LaAuCdSb2 (P3m1)

This crystal was modelled from LaAuZnAs2 (P3m1; itself a constructed crystal) by replacing As by Sb, then replacing Zn by Cd.

r2SCAN: meta-GGA DFT (our DFT code), gave the structure
HSE06: hybrid DFT (our DFT code), relaxed for itself
PBEsol: plane-wave DFT (our DFT code), relaxed for itself
PET-MAD-S 1.6: machine-learned potential, relaxed for itself

Computing times, on virtual CPUs of a shared AMD EPYC server
Method | k-points | One run
r2SCAN (our DFT code) | 10×10×6 | 1.8 min on 1 CPU
r2SCAN (VASP) | 10×10×6 | not given
PBEsol (our DFT code) | 10×10×6 | 71 s on 1 CPU
r2SCAN+SOC (our DFT code) | 10×10×6 | 2.1 min on 2 CPUs
r2SCAN0 (VASP) | 4×4×2 | not given
HSE06 (our DFT code) | 10×10×6 | 1.9 min on 12 CPUs
PET-MAD-S 1.6 | n/a | under 1 s on 1 CPU
One run is the wall time to compute the 5-atom cell from scratch, at fixed geometry with those k-points, plus any analysis of its bands, orbitals and charges, which differs between methods. Semilocal runs correct the energies, forces and stresses of r2SCAN0 (VASP) for a coarse k-mesh, and a single run's time leaves them out.

Spin-orbit coupling is left out of the properties listed below, though the crystal holds Sb.

Property | Method and value
Band gap (eV) | r2SCAN gives 0.22, HSE06 gives 0.55, PBEsol gives 0.13
Formation energy (eV/atom) | r2SCAN gives −0.723, HSE06 gives −0.735, PBEsol gives −0.587, PET-MAD-S 1.6 gives −0.706
Volume per atom (Å³) | r2SCAN gives 29.92, HSE06 gives 29.83, PBEsol gives 28.81, PET-MAD-S 1.6 gives 29.75
Bulk modulus (GPa) | HSE06 gives 55, PBEsol gives 56, PET-MAD-S 1.6 gives 50
Harmonic-mean hole mass (m_e) | HSE06 gives 0.10
Shear modulus (GPa) | HSE06 gives 26, PBEsol gives 23, PET-MAD-S 1.6 gives 23

The r2SCAN gap is so narrow that the bands may be crossed or inverted. r2SCAN0 typically makes a semiconductor's gap 0.7 eV too wide. The hybrid r2SCAN0 in the program VASP disagrees on the band gap, giving 1.17 eV.

At 0 K, r2SCAN finds no imaginary vibration at the zone centre.

The crystal is trigonal (P3m1). Its primitive cell in extended XYZ format, in Å:
5
Lattice="4.6846 0 0 -2.3423 4.0569 0 0 0 7.8726" pbc="T T T"
Cd 2.342 1.352 5.039
Sb 0 2.705 6.082
Sb 2.342 1.352 2.221
La 0 0 0.058
Au 0 2.705 1.751

Cd has 4 Sb at 2.82 to 2.90 Å.